Relaxed structures from a DFT study of an O vacancy near the interface of monoclinic HfO2(001) on amorphous SiO2

They can include metastable forms and reference structures, such as a clean host or a free molecule. Learned potentials proposed many of the starting structures, and made any amorphous part.

A periodic cell (Hf50O177Si39, charge -2), relaxed in r2SCAN:
266
Lattice="11.4649 0 0 0.1224 11.5557 0 0 0 26.6217" pbc="T T T"
O 10.497 1.837 0.105
O 0.526 4.089 0.055
O 2.865 8.653 0.085
O 7.924 8.835 0.103
O 3.451 11.331 0.078
O 1.153 6.738 0.185
O 6.166 4.178 0.299
O 2.768 2.308 0.5
O 9.634 5.309 0.511
O 0.574 9.322 0.513
O 7.447 0.253 0.625
Hf 5.668 11.414 0.721
O 5.432 7.027 0.762
Hf 3.521 6.79 0.975
Hf 9.981 9.027 0.986
Hf 0.776 2.242 1.238
Hf 7.765 4.496 1.257
Hf 9.115 0.796 1.419
Hf 4.74 3.207 1.404
Hf 0.127 5.593 1.593
Hf 2.407 10.111 1.556
O 3.614 4.9 1.736
Hf 6.812 7.985 1.689
O 1.193 0.327 1.764
O 8.316 2.693 1.802
O 5.858 9.732 1.883
O 10.618 7.359 1.983
O 5.477 1.449 2.358
O 10.128 10.695 2.389
O 0.914 3.783 2.547
O 7.745 6.173 2.459
O 3.294 8.368 2.554
O 10.813 1.753 2.741
O 8.609 8.679 2.713
O 6.296 4.021 2.822
O 1.697 6.288 2.783
O 3.87 10.984 2.759
O 3.556 2.869 3.232
O 10.327 5.127 3.224
O 8.146 0.573 3.288
O 1.254 9.754 3.263
O 5.891 7.592 3.501
Hf 0.218 0.021 3.67
Hf 7.143 2.307 3.717
Hf 2.617 4.631 3.71
Hf 9.489 6.986 3.722
Hf 4.84 9.367 3.76
Hf 3.974 1.067 4.053
Hf 1.781 7.943 4.137
Hf 8.666 10.311 4.113
Hf 10.86 3.365 4.182
Hf 6.319 5.692 4.199
O 1.94 0.805 4.397
O 6.653 10.053 4.442
O 8.856 3.049 4.502
O 4.323 5.395 4.465
O 11.229 7.578 4.534
O 5.87 1.331 5.036
O 10.553 10.572 5.036
O 1.323 3.65 5.101
O 8.23 5.942 5.11
O 3.652 8.269 5.142
O 11.157 1.486 5.337
O 4.377 10.749 5.337
O 6.605 3.795 5.386
O 2.062 6.093 5.382
O 8.952 8.405 5.353
O 3.597 2.05 5.915
O 1.362 8.987 5.897
O 8.282 11.303 5.93
O 10.502 4.382 5.96
O 5.958 6.584 6.057
Hf 1.591 1.759 6.317
Hf 10.852 8.629 6.343
Hf 6.276 10.97 6.316
Hf 8.48 4.066 6.375
Hf 3.918 6.343 6.399
Hf 9.91 0.429 6.733
Hf 5.309 2.78 6.766
Hf 0.79 5.072 6.819
Hf 7.697 7.359 6.805
Hf 3.105 9.667 6.75
O 2.145 11.469 7.026
O 8.982 2.248 7.13
O 4.373 4.542 7.148
O 6.698 9.127 7.065
O 11.308 6.864 7.196
O 10.886 10.278 7.634
O 6.208 1.042 7.666
O 1.633 3.345 7.725
O 4.01 7.962 7.737
O 8.596 5.658 7.761
O 4.775 10.526 7.931
O 0.093 1.284 7.952
O 7.016 3.614 7.989
O 2.434 5.922 7.998
O 9.348 8.213 7.999
O 8.841 0.095 8.524
O 1.996 9.336 8.464
O 4.299 2.448 8.586
O 11.153 4.736 8.623
O 6.71 7.073 8.69
Hf 7.907 1.883 8.921
Hf 1.093 11.123 8.887
Hf 5.652 8.816 8.966
Hf 3.325 4.229 9.104
Hf 10.222 6.545 9.068
Hf 4.719 0.598 9.313
Hf 0.15 2.913 9.396
Hf 2.508 7.569 9.433
Hf 9.381 9.825 9.361
Hf 7.089 5.232 9.466
O 2.721 0.25 9.666
O 7.388 9.582 9.678
O 5.116 4.992 9.793
O 9.629 2.431 9.88
O 0.478 7.213 9.855
O 11.259 10.138 10.2
O 6.62 0.831 10.261
O 1.993 3.117 10.32
O 4.394 7.838 10.355
O 7.325 3.282 10.539
O 8.983 5.443 10.456
O 5.162 10.27 10.525
O 0.465 0.975 10.552
O 2.641 5.821 10.567
O 9.653 7.961 10.692
O 4.346 1.597 11.113
O 2.092 8.878 11.077
O 11.254 3.864 11.249
O 8.971 10.922 11.153
Hf 2.326 1.169 11.549
Hf 9.228 3.653 11.598
Hf 4.595 5.678 11.637
Hf 7.054 10.429 11.596
Hf 0.124 8.261 11.688
Hf 6.163 2.173 11.824
Hf 10.758 11.521 11.83
Hf 3.859 9.396 11.881
Hf 1.701 4.559 11.979
Hf 8.408 6.976 12.312
O 7.444 8.656 12.257
O 3.063 11.107 12.37
O 5.099 3.778 12.672
O 1.432 7.01 12.666
O 11.014 9.83 12.731
O 9.674 1.597 12.832
O 7.228 0.623 12.903
O 2.568 2.786 12.888
O 0.716 0.632 13.146
O 7.653 3.026 13.061
O 10.464 7.006 13.082
O 3.975 7.758 13.083
O 5.496 10.425 13.113
O 9.395 4.851 13.162
O 3.226 5.4 13.322
Si 4.01 2.974 13.591
O 0.568 4.763 13.633
Si 2.701 6.912 13.637
O 4.788 1.486 13.678
Si 8.28 1.658 13.654
Si 10.676 5.545 13.886
O 8.071 6.923 14.314
O 1.605 9.808 14.308
Si 5.174 11.496 14.27
Si 0.855 11.279 14.464
O 3.826 3.416 15.098
O 3.972 10.895 15.142
O 10.815 11.045 15.087
O 2.3 7.385 15.158
O 8.206 1.635 15.288
O 6.158 0.162 15.43
O 10.508 5.432 15.516
O 8.939 9.133 15.509
Si 1.587 8.776 15.569
O 1.577 0.421 15.694
Si 8.228 7.663 15.707
O 11.486 8.625 15.944
Si 10.334 9.776 15.98
Si 6.891 1.339 16.234
Si 2.908 11.086 16.32
O 5.988 2.692 16.435
O 6.776 7.854 16.386
Si 4.598 3.545 16.486
O 4.775 5.133 16.742
O 2.369 9.6 16.752
O 9.04 6.909 16.934
Si 10.285 5.887 17.034
O 10.187 10.308 17.492
O 3.434 0.312 17.574
O 3.555 2.981 17.58
O 0.147 6.624 17.61
O 4.578 7.692 17.631
O 7.209 0.767 17.723
Si 6.091 8.299 17.754
Si 4.2 6.129 17.885
O 6.316 9.885 17.883
O 2.622 5.98 18.104
O 10.037 4.707 18.184
Si 3.085 1.675 18.38
O 1.502 1.688 18.685
Si 7.031 11.065 18.725
Si 1.219 6.376 18.776
Si 10.058 10.566 19.06
O 4.969 5.639 19.225
O 6.658 7.668 19.157
O 10.738 0.358 19.445
O 8.465 10.668 19.399
O 3.958 1.706 19.726
Si 10.714 4.389 19.651
O 0.665 5.179 19.718
O 1.389 7.71 19.66
Si 0.38 1.464 19.832
O 10.77 9.364 19.894
O 5.945 11.366 19.89
O 11.011 2.834 19.952
Si 6.131 6.412 20.025
O 7.368 5.428 20.302
Si 0.749 8.919 20.491
O 1.825 10.143 20.456
Si 4.822 0.773 20.706
O 9.79 4.862 20.903
O 1.18 1.017 21.197
O 5.846 1.711 21.522
Si 8.325 5.018 21.537
O 5.453 6.813 21.455
Si 2.192 11.254 21.594
O 3.803 11.544 21.59
O 5.215 4.191 21.981
O 0.554 8.491 22.046
O 7.749 3.602 22.15
Si 6.248 3.005 22.38
Si 5.027 5.701 22.555
O 8.288 6.212 22.658
O 1.696 10.627 23.026
O 3.539 5.839 23.104
Si 0.73 9.345 23.41
O 6.007 5.838 23.833
O 6.066 2.486 23.91
O 10.748 9.82 23.926
Si 7.394 6.624 23.973
O 7.098 8.183 24.242
O 10.117 0.707 24.327
O 11.233 2.987 24.419
O 1.71 4.672 24.361
O 8.261 10.42 24.494
O 3.534 1.45 24.587
Si 3.215 5.189 24.569
O 1.32 8.421 24.593
O 10.715 5.508 24.748
Si 9.79 10.77 24.801
Si 4.812 2.445 24.914
O 4.153 3.91 24.92
Si 0.33 4.361 25.071
Si 11.091 1.609 25.209
O 8.154 6.037 25.276
Si 7.254 9.424 25.304
O 1.127 1.052 25.638
O 3.438 6.241 25.711
O 5.926 10.213 25.721
Si 9.689 6.229 25.769
Si 2.755 1.1 25.974
O 10.133 7.743 25.983
Si 1.364 8.228 26.197
O 5.219 1.848 26.378
O 9.966 10.765 26.411

A periodic cell (Hf50O177Si39, charge -1, net moment 1 μB), relaxed in r2SCAN:
266
Lattice="11.4649 0 0 0.1224 11.5557 0 0 0 26.6217" pbc="T T T"
O 10.492 1.834 0.102
O 0.529 4.08 0.05
O 2.871 8.641 0.09
O 7.93 8.836 0.111
O 3.447 11.319 0.082
O 1.157 6.731 0.188
O 6.155 4.164 0.294
O 2.772 2.295 0.504
O 9.643 5.298 0.525
O 0.58 9.313 0.51
O 7.447 0.249 0.622
Hf 5.671 11.406 0.707
O 5.44 7.014 0.765
Hf 3.529 6.779 0.969
Hf 9.988 9.019 0.982
Hf 0.776 2.233 1.227
Hf 7.758 4.49 1.242
Hf 9.118 0.787 1.408
Hf 4.732 3.194 1.391
Hf 0.131 5.584 1.586
Hf 2.407 10.1 1.553
O 3.609 4.889 1.74
Hf 6.817 7.982 1.684
O 1.191 0.316 1.768
O 8.311 2.687 1.8
O 5.858 9.727 1.888
O 10.627 7.354 1.992
O 5.476 1.443 2.357
O 10.13 10.688 2.393
O 0.915 3.773 2.542
O 7.748 6.164 2.458
O 3.295 8.359 2.564
O 10.814 1.746 2.738
O 8.613 8.67 2.718
O 6.295 4.018 2.816
O 1.694 6.279 2.795
O 3.866 10.972 2.766
O 3.554 2.857 3.233
O 10.334 5.12 3.23
O 8.144 0.562 3.284
O 1.252 9.741 3.268
O 5.896 7.585 3.502
Hf 0.217 0.008 3.661
Hf 7.145 2.298 3.698
Hf 2.62 4.62 3.701
Hf 9.494 6.975 3.716
Hf 4.841 9.355 3.755
Hf 3.976 1.055 4.04
Hf 1.778 7.934 4.133
Hf 8.669 10.303 4.104
Hf 10.862 3.354 4.165
Hf 6.321 5.685 4.181
O 1.941 0.79 4.401
O 6.657 10.037 4.45
O 8.858 3.04 4.499
O 4.323 5.397 4.46
O 11.231 7.563 4.549
O 5.872 1.319 5.033
O 10.555 10.556 5.04
O 1.319 3.636 5.097
O 8.228 5.93 5.109
O 3.654 8.251 5.155
O 11.157 1.471 5.335
O 4.378 10.729 5.345
O 6.604 3.785 5.378
O 2.063 6.08 5.393
O 8.954 8.39 5.364
O 3.599 2.035 5.91
O 1.368 8.97 5.914
O 8.286 11.296 5.928
O 10.503 4.377 5.958
O 5.96 6.578 6.055
Hf 1.596 1.739 6.3
Hf 10.854 8.619 6.345
Hf 6.282 10.953 6.309
Hf 8.481 4.056 6.359
Hf 3.925 6.354 6.38
Hf 9.913 0.416 6.72
Hf 5.324 2.752 6.734
Hf 0.779 5.064 6.795
Hf 7.704 7.344 6.798
Hf 3.111 9.648 6.758
O 2.144 11.445 7.034
O 8.987 2.237 7.126
O 4.358 4.527 7.122
O 6.712 9.118 7.089
O 11.314 6.855 7.218
O 10.892 10.271 7.639
O 6.213 1.033 7.658
O 1.653 3.349 7.712
O 8.6 5.65 7.756
O 4.014 7.946 7.762
O 4.782 10.512 7.935
O 0.107 1.286 7.952
O 7.017 3.601 7.978
O 2.442 5.922 8.008
O 9.352 8.199 8.017
O 8.839 0.081 8.517
O 2.014 9.302 8.502
O 4.294 2.437 8.554
O 11.163 4.715 8.624
O 6.687 7.042 8.683
Hf 7.922 1.872 8.908
Hf 1.1 11.11 8.884
Hf 3.327 4.23 8.995
Hf 5.665 8.801 8.966
Hf 10.221 6.523 9.071
Hf 4.715 0.594 9.294
Hf 0.169 2.902 9.388
Hf 9.386 9.825 9.363
Hf 7.082 5.206 9.451
Hf 2.504 7.534 9.474
O 2.716 0.255 9.668
O 7.397 9.547 9.714
O 5.095 4.924 9.818
O 9.648 2.445 9.87
O 0.51 7.132 9.901
O 11.264 10.138 10.201
O 6.604 0.833 10.251
O 2.039 3.175 10.311
O 8.963 5.416 10.43
O 4.415 7.77 10.389
O 7.345 3.268 10.519
O 5.151 10.244 10.517
O 0.473 0.996 10.552
O 2.777 5.646 10.581
O 9.678 7.941 10.707
O 4.334 1.614 11.084
O 2.097 8.85 11.104
O 8.973 10.965 11.131
O 11.261 3.886 11.257
Hf 2.328 1.203 11.539
Hf 9.213 3.659 11.592
Hf 7.06 10.467 11.596
Hf 4.805 5.891 11.658
Hf 0.108 8.246 11.703
Hf 6.149 2.198 11.799
Hf 10.757 11.538 11.829
Hf 3.852 9.44 11.9
Hf 1.594 4.61 12.019
Hf 8.373 7.031 12.368
O 7.555 8.772 12.367
O 3.036 11.136 12.361
O 5.049 3.832 12.54
O 1.463 6.872 12.553
O 11.004 9.836 12.71
O 9.655 1.642 12.809
O 2.555 2.882 12.846
O 7.217 0.662 12.883
O 7.622 3.064 13.052
O 9.373 4.899 13.134
O 10.487 7.048 13.146
O 3.957 7.801 13.098
O 5.473 10.493 13.086
O 0.706 0.655 13.152
O 3.298 5.398 13.279
O 4.77 1.568 13.633
Si 8.264 1.696 13.646
Si 4.004 3.08 13.555
Si 2.708 6.886 13.589
O 0.51 4.775 13.658
Si 10.619 5.575 13.93
Si 5.028 0.017 14.244
O 1.584 9.808 14.273
O 8.088 6.932 14.358
Si 0.831 11.28 14.461
O 3.866 3.496 15.069
O 2.225 7.357 15.08
O 3.936 10.98 15.096
O 10.781 11.043 15.052
O 8.2 1.663 15.275
O 6.136 0.216 15.399
O 10.451 5.414 15.545
Si 1.571 8.769 15.532
O 8.92 9.151 15.56
O 1.529 0.394 15.716
Si 8.224 7.678 15.758
O 11.479 8.644 15.942
Si 10.326 9.797 15.993
Si 6.887 1.365 16.229
Si 2.895 11.081 16.308
O 5.991 2.717 16.436
O 6.761 7.839 16.411
Si 4.597 3.561 16.488
O 2.408 9.565 16.692
O 4.781 5.137 16.787
O 9.043 6.928 16.977
Si 10.272 5.887 17.071
O 3.525 2.948 17.523
O 10.228 10.359 17.494
O 3.411 0.284 17.577
O 0.159 6.61 17.599
O 7.207 0.77 17.703
O 4.566 7.699 17.656
Si 6.077 8.308 17.776
Si 4.201 6.135 17.925
O 6.309 9.896 17.867
O 2.622 5.972 18.122
O 10.026 4.717 18.22
Si 3.072 1.662 18.368
O 1.495 1.68 18.693
Si 7.029 11.072 18.713
Si 1.218 6.382 18.784
Si 10.062 10.584 19.067
O 6.65 7.695 19.183
O 4.97 5.66 19.267
O 8.463 10.669 19.377
O 10.726 0.374 19.483
O 1.387 7.729 19.645
O 3.967 1.714 19.698
Si 10.716 4.399 19.684
O 0.66 5.201 19.739
Si 0.381 1.472 19.853
O 10.766 9.371 19.89
O 5.948 11.374 19.877
O 11.024 2.847 19.974
Si 6.14 6.435 20.057
O 7.383 5.456 20.325
Si 0.747 8.931 20.488
O 1.82 10.157 20.455
Si 4.823 0.783 20.691
O 9.797 4.868 20.937
O 1.187 1.028 21.213
O 5.844 1.721 21.507
O 5.47 6.83 21.491
O 3.683 -0.001 21.577
Si 8.329 5.021 21.561
Si 2.197 11.261 21.597
O 5.218 4.199 21.982
O 0.557 8.494 22.042
O 7.748 3.601 22.154
Si 6.245 3.007 22.375
Si 5.03 5.703 22.57
O 8.292 6.199 22.698
O 1.707 10.624 23.029
O 3.538 5.837 23.11
Si 0.741 9.341 23.409
O 6.056 2.478 23.902
O 5.999 5.821 23.86
O 10.762 9.811 23.939
Si 7.386 6.606 24.001
O 10.117 0.698 24.327
O 7.096 8.167 24.261
O 11.234 2.978 24.414
O 1.701 4.679 24.356
O 8.267 10.407 24.496
O 3.528 1.431 24.584
Si 3.21 5.179 24.567
O 1.331 8.412 24.59
O 10.7 5.495 24.752
Si 9.795 10.761 24.801
Si 4.804 2.432 24.905
O 4.135 3.892 24.925
Si 0.325 4.355 25.065
Si 11.088 1.603 25.205
O 8.138 6.024 25.317
Si 7.259 9.415 25.305
O 1.122 1.051 25.652
O 3.441 6.225 25.716
O 5.929 10.203 25.722
Si 9.684 6.216 25.779
Si 2.754 1.088 25.974
O 10.132 7.729 25.993
Si 1.371 8.218 26.192
O 5.214 1.832 26.371
O 9.968 10.761 26.416

A periodic cell (Hf50O177Si39), relaxed in r2SCAN:
266
Lattice="11.4649 0 0 0.1224 11.5557 0 0 0 26.6217" pbc="T T T"
O 10.49 1.839 0.106
O 0.533 4.083 0.053
O 2.879 8.645 0.091
O 7.935 8.839 0.115
O 3.446 11.322 0.089
O 1.17 6.735 0.201
O 6.15 4.164 0.301
O 2.777 2.297 0.512
O 9.644 5.3 0.532
O 0.586 9.313 0.513
O 7.449 0.251 0.63
Hf 5.674 11.406 0.693
O 5.456 7.012 0.76
Hf 3.544 6.782 0.952
Hf 9.993 9.02 0.979
Hf 0.778 2.235 1.224
Hf 7.757 4.494 1.242
Hf 9.121 0.789 1.406
Hf 4.725 3.195 1.387
Hf 0.133 5.586 1.585
Hf 2.406 10.1 1.552
Hf 6.822 7.989 1.682
O 1.189 0.315 1.776
O 8.306 2.689 1.809
O 3.608 4.899 1.75
O 5.852 9.727 1.89
O 10.631 7.357 2.003
O 5.473 1.449 2.365
O 10.13 10.692 2.402
O 0.913 3.775 2.545
O 7.749 6.166 2.466
O 3.291 8.356 2.569
O 10.814 1.75 2.743
O 8.614 8.672 2.726
O 6.294 4.024 2.823
O 1.679 6.276 2.821
O 3.86 10.971 2.776
O 3.546 2.857 3.235
O 10.33 5.119 3.235
O 8.146 0.564 3.294
O 1.25 9.739 3.276
O 5.892 7.583 3.504
Hf 0.214 0.006 3.658
Hf 7.143 2.298 3.691
Hf 2.619 4.62 3.701
Hf 9.495 6.973 3.713
Hf 4.837 9.353 3.75
Hf 3.975 1.057 4.033
Hf 1.775 7.934 4.132
Hf 8.669 10.304 4.102
Hf 10.86 3.356 4.159
Hf 6.319 5.688 4.177
O 1.938 0.793 4.408
O 8.855 3.044 4.506
O 4.321 5.394 4.477
O 6.655 10.039 4.454
O 11.229 7.558 4.565
O 5.869 1.315 5.039
O 10.551 10.552 5.049
O 1.312 3.638 5.104
O 8.224 5.929 5.12
O 3.651 8.248 5.163
O 11.151 1.47 5.341
O 4.372 10.726 5.349
O 6.6 3.782 5.385
O 2.063 6.079 5.421
O 8.95 8.387 5.373
O 3.597 2.043 5.912
O 1.365 8.971 5.925
O 8.283 11.289 5.943
O 10.501 4.381 5.967
O 5.959 6.578 6.064
Hf 1.594 1.74 6.29
Hf 10.852 8.621 6.343
Hf 6.279 10.954 6.301
Hf 8.48 4.055 6.354
Hf 3.928 6.354 6.384
Hf 9.908 0.418 6.716
Hf 5.324 2.747 6.722
Hf 3.109 9.653 6.748
Hf 0.774 5.064 6.795
Hf 7.706 7.341 6.79
O 2.136 11.444 7.039
O 8.971 2.235 7.131
O 4.366 4.53 7.146
O 6.699 9.107 7.086
O 11.32 6.86 7.241
O 10.884 10.273 7.648
O 6.211 1.038 7.663
O 1.654 3.356 7.719
O 8.593 5.647 7.777
O 4.005 7.951 7.774
O 4.78 10.514 7.935
O 0.102 1.294 7.953
O 7.009 3.612 7.99
O 9.349 8.195 8.029
O 2.448 5.916 8.051
O 8.851 0.094 8.54
O 2.009 9.299 8.515
O 4.285 2.43 8.551
O 11.15 4.712 8.634
O 6.681 7.035 8.693
Hf 7.911 1.872 8.907
Hf 5.67 8.797 8.946
Hf 1.087 11.118 8.88
Hf 3.325 4.206 8.986
Hf 10.225 6.521 9.072
Hf 4.705 0.591 9.287
Hf 0.155 2.898 9.382
Hf 7.089 5.204 9.442
Hf 9.389 9.828 9.357
Hf 2.493 7.557 9.457
O 2.705 0.253 9.667
O 7.389 9.58 9.681
O 9.63 2.459 9.871
O 5.099 4.907 9.88
O 0.532 7.098 9.923
O 11.27 10.129 10.211
O 6.594 0.825 10.259
O 2.019 3.17 10.312
O 4.43 7.719 10.405
O 7.33 3.282 10.534
O 8.931 5.439 10.46
O 5.129 10.22 10.514
O 0.454 0.993 10.55
O 2.834 5.588 10.646
O 9.694 7.939 10.716
O 4.317 1.61 11.075
O 2.117 8.83 11.12
O 8.969 10.909 11.164
O 11.24 3.88 11.267
Hf 2.313 1.2 11.532
Hf 9.195 3.629 11.608
Hf 4.685 5.927 11.644
Hf 7.049 10.44 11.588
Hf 0.12 8.242 11.713
Hf 6.129 2.185 11.798
Hf 10.754 11.521 11.838
Hf 3.863 9.452 11.914
Hf 1.548 4.578 12.043
O 7.399 8.649 12.249
Hf 8.416 7 12.338
O 3.034 11.133 12.353
O 5.006 3.852 12.492
O 1.466 6.864 12.581
O 11.011 9.821 12.721
O 9.635 1.643 12.792
O 2.539 2.877 12.85
O 7.208 0.645 12.88
O 4.009 7.693 13.016
O 0.705 0.655 13.141
O 7.598 3.051 13.057
O 9.352 4.897 13.134
O 10.489 7.03 13.136
O 5.467 10.487 13.092
O 3.285 5.377 13.295
Si 3.996 3.091 13.547
O 4.779 1.581 13.609
Si 8.247 1.683 13.649
Si 2.713 6.87 13.608
O 0.487 4.758 13.678
Si 10.596 5.564 13.946
Si 5.036 0.032 14.244
O 8.092 6.957 14.325
O 1.605 9.825 14.269
Si 0.844 11.296 14.465
O 10.796 11.051 15.049
O 3.876 3.49 15.064
O 2.288 7.401 15.082
O 3.934 11.002 15.084
O 8.207 1.657 15.274
O 6.138 0.234 15.396
Si 1.593 8.798 15.539
O 8.939 9.157 15.52
O 10.428 5.411 15.552
O 1.541 0.422 15.709
Si 8.228 7.692 15.737
O 11.499 8.649 15.924
Si 10.338 9.798 15.985
Si 6.892 1.376 16.238
Si 2.908 11.116 16.311
O 6.003 2.734 16.428
O 6.764 7.859 16.383
Si 4.608 3.578 16.487
O 2.417 9.601 16.697
O 4.78 5.159 16.757
O 9.044 6.949 16.959
Si 10.264 5.898 17.081
O 3.541 2.976 17.53
O 10.227 10.343 17.487
O 3.437 0.32 17.566
O 0.16 6.615 17.587
O 4.577 7.71 17.642
O 7.207 0.779 17.707
Si 6.091 8.312 17.765
Si 4.207 6.147 17.913
O 6.328 9.899 17.86
O 2.627 5.99 18.105
O 10.013 4.733 18.226
Si 3.089 1.688 18.376
O 1.511 1.693 18.69
Si 7.035 11.076 18.717
Si 1.222 6.387 18.777
Si 10.07 10.585 19.063
O 4.984 5.657 19.244
O 6.667 7.684 19.162
O 8.473 10.68 19.374
O 10.744 0.375 19.455
O 1.386 7.731 19.642
O 3.985 1.729 19.703
Si 10.719 4.402 19.684
O 0.666 5.198 19.722
Si 0.389 1.476 19.844
O 10.771 9.374 19.888
O 5.947 11.372 19.874
O 11.023 2.848 19.958
Si 6.152 6.429 20.043
O 7.393 5.451 20.32
Si 0.75 8.932 20.489
O 1.826 10.156 20.454
Si 4.831 0.785 20.694
O 9.809 4.869 20.942
O 1.188 1.029 21.206
O 5.86 1.713 21.512
O 5.473 6.823 21.473
O 3.685 0.006 21.575
Si 8.337 5.019 21.561
Si 2.199 11.263 21.595
O 5.226 4.193 21.977
O 0.559 8.497 22.043
O 7.758 3.601 22.157
Si 6.256 3.004 22.375
Si 5.036 5.699 22.557
O 8.298 6.199 22.698
O 1.709 10.628 23.029
O 3.544 5.829 23.1
Si 0.747 9.343 23.409
O 6.061 2.479 23.905
O 6.001 5.824 23.851
Si 7.39 6.603 23.998
O 10.771 9.81 23.952
O 10.121 0.699 24.331
O 7.104 8.165 24.263
O 11.236 2.983 24.416
O 1.706 4.681 24.36
O 8.273 10.409 24.502
O 3.53 1.432 24.587
Si 3.218 5.178 24.558
O 1.338 8.411 24.591
O 10.705 5.499 24.758
Si 9.802 10.763 24.805
Si 4.808 2.432 24.903
O 4.139 3.891 24.934
Si 0.33 4.358 25.065
Si 11.088 1.609 25.206
O 8.139 6.022 25.319
Si 7.266 9.413 25.302
O 1.123 1.063 25.667
O 3.45 6.228 25.706
O 5.934 10.2 25.723
Si 9.684 6.214 25.781
Si 2.756 1.092 25.976
O 10.136 7.726 26.004
Si 1.379 8.219 26.191
O 5.216 1.83 26.373
O 9.971 10.766 26.423
